Relaxed crystal structures

PbSb2F14 (P-1), relaxed in r2SCAN+rVV10:
{"group": "P-1", "cell": {"a": 7.72, "b": 7.862, "c": 5.214, "alpha": 69.07, "beta": 66.11, "gamma": 81.44}, "sites": [["Pb", "1a", 0, 0, 0], ["Sb", "1d", 0.5, 0, 0], ["Sb", "1c", 0, 0.5, 0], ["F", "2i", 0.2836, 0.1048, -0.1208], ["F", "2i", -0.0943, 0.2497, 0.1171], ["F", "2i", 0.0092, -0.139, 0.3848], ["F", "2i", 0.5879, 0.2293, -0.0854], ["F", "2i", 0.3531, -0.0077, 0.3909], ["F", "2i", 0.2059, 0.4016, 0.1056], ["F", "2i", -0.1427, 0.5085, 0.3809]]}

PdSb2F14 (P-1), relaxed in r2SCAN+rVV10:
{"group": "P-1", "cell": {"a": 7.331, "b": 7.321, "c": 5.298, "alpha": 70.07, "beta": 69.88, "gamma": 84.41}, "sites": [["Pd", "1a", 0, 0, 0], ["Sb", "1d", 0.5, 0, 0], ["Sb", "1c", 0, 0.5, 0], ["F", "2i", 0.2649, 0.0984, -0.1283], ["F", "2i", -0.098, 0.2202, 0.1295], ["F", "2i", 0.0274, -0.1439, 0.3547], ["F", "2i", 0.5814, 0.2558, -0.1124], ["F", "2i", 0.367, 0.0078, 0.3642], ["F", "2i", 0.2102, 0.4114, 0.1243], ["F", "2i", -0.15, 0.5126, 0.3553]]}

AgSbF8 (P-1), relaxed in r2SCAN+rVV10:
{"group": "P-1", "cell": {"a": 5.415, "b": 6.297, "c": 4.69, "alpha": 57.1, "beta": 89.3, "gamma": 102.39}, "sites": [["Ag", "1a", 0, 0, 0], ["Sb", "1e", 0.5, 0.5, 0], ["F", "2i", 0.1672, 0.3576, -0.0795], ["F", "2i", -0.3683, 0.2418, 0.0205], ["F", "2i", 0.1301, -0.1509, 0.4164], ["F", "2i", 0.3916, 0.2823, 0.4755]]}

ZnPdSb2F16 (P-1), relaxed in r2SCAN+rVV10:
{"group": "P-1", "cell": {"a": 5.119, "b": 5.172, "c": 10.826, "alpha": 103.02, "beta": 90.19, "gamma": 90.38}, "sites": [["Pd", "1a", 0, 0, 0], ["Zn", "1e", 0.5, 0.5, 0], ["Sb", "2i", 0.2515, 0.4289, 0.3199], ["F", "2i", 0.1684, 0.294, -0.0471], ["F", "2i", -0.3183, 0.1911, 0.0366], ["F", "2i", 0.1041, 0.1152, 0.1752], ["F", "2i", 0.3816, 0.5763, 0.1802], ["F", "2i", -0.0569, 0.5983, 0.294], ["F", "2i", 0.5398, 0.2061, 0.2937], ["F", "2i", 0.4045, 0.7039, 0.4375], ["F", "2i", 0.0911, 0.2417, 0.4267]]}

ZnNiSb2F16 (P-1), relaxed in r2SCAN+rVV10:
{"group": "P-1", "cell": {"a": 4.997, "b": 5.037, "c": 10.811, "alpha": 104.69, "beta": 90.48, "gamma": 90.24}, "sites": [["Ni", "1a", 0, 0, 0], ["Zn", "1e", 0.5, 0.5, 0], ["Sb", "2i", 0.2529, 0.4328, 0.317], ["F", "2i", 0.1631, 0.2794, -0.0403], ["F", "2i", -0.2991, 0.1909, 0.0346], ["F", "2i", 0.1024, 0.1154, 0.1643], ["F", "2i", 0.3943, 0.5893, 0.1825], ["F", "2i", -0.0592, 0.6145, 0.2932], ["F", "2i", 0.5444, 0.197, 0.288], ["F", "2i", 0.4105, 0.7117, 0.4415], ["F", "2i", 0.0834, 0.2366, 0.4183]]}

MgNiSb2F16 (P-1), relaxed in r2SCAN+rVV10:
{"group": "P-1", "cell": {"a": 4.982, "b": 5.025, "c": 10.785, "alpha": 104.3, "beta": 90.41, "gamma": 90.23}, "sites": [["Ni", "1a", 0, 0, 0], ["Mg", "1e", 0.5, 0.5, 0], ["Sb", "2i", 0.2538, 0.4315, 0.3165], ["F", "2i", 0.1638, 0.2793, -0.0398], ["F", "2i", -0.2981, 0.1907, 0.0343], ["F", "2i", 0.1013, 0.112, 0.1645], ["F", "2i", 0.3955, 0.5813, 0.1799], ["F", "2i", -0.059, 0.6138, 0.2922], ["F", "2i", 0.5442, 0.1927, 0.2887], ["F", "2i", 0.4125, 0.7106, 0.4399], ["F", "2i", 0.0818, 0.2361, 0.4187]]}

ZnNiSb2F16 (P-1), relaxed in r2SCAN+rVV10:
{"group": "P-1", "cell": {"a": 5.052, "b": 6.702, "c": 9.073, "alpha": 96.16, "beta": 96.39, "gamma": 71.76}, "sites": [["Zn", "1a", 0, 0, 0], ["Ni", "1e", 0.5, 0.5, 0], ["Sb", "2i", 0.49, 0.1679, 0.2939], ["F", "2i", 0.1643, 0.1748, 0.1601], ["F", "2i", 0.7026, 0.0042, 0.1347], ["F", "2i", 0.5186, 0.4086, 0.1844], ["F", "2i", 0.7441, 0.2615, -0.0689], ["F", "2i", 0.2299, 0.3961, -0.0666], ["F", "2i", 0.8243, 0.1727, 0.3997], ["F", "2i", 0.2689, 0.3749, 0.4179], ["F", "2i", 0.4654, -0.0768, 0.3618]]}

ZnNiSb2F16 (P21/c), relaxed in r2SCAN+rVV10:
{"group": "P2_1/c", "cell": {"a": 5.027, "b": 5.001, "c": 20.741, "beta": 89.37}, "sites": [["Ni", "2a", 0, 0, 0], ["Zn", "2d", 0.5, 0.5, 0], ["Sb", "4e", 0.261, 0.2343, 0.1596], ["F", "4e", 0.302, 0.1639, -0.0202], ["F", "4e", 0.1721, -0.2979, 0.0196], ["F", "4e", 0.0182, 0.1091, 0.0822], ["F", "4e", 0.4879, 0.3875, 0.0917], ["F", "4e", 0.4502, -0.0777, 0.1423], ["F", "4e", 0.042, 0.5312, 0.15], ["F", "4e", 0.4833, 0.3736, 0.2214], ["F", "4e", 0.0106, 0.0586, 0.2105]]}
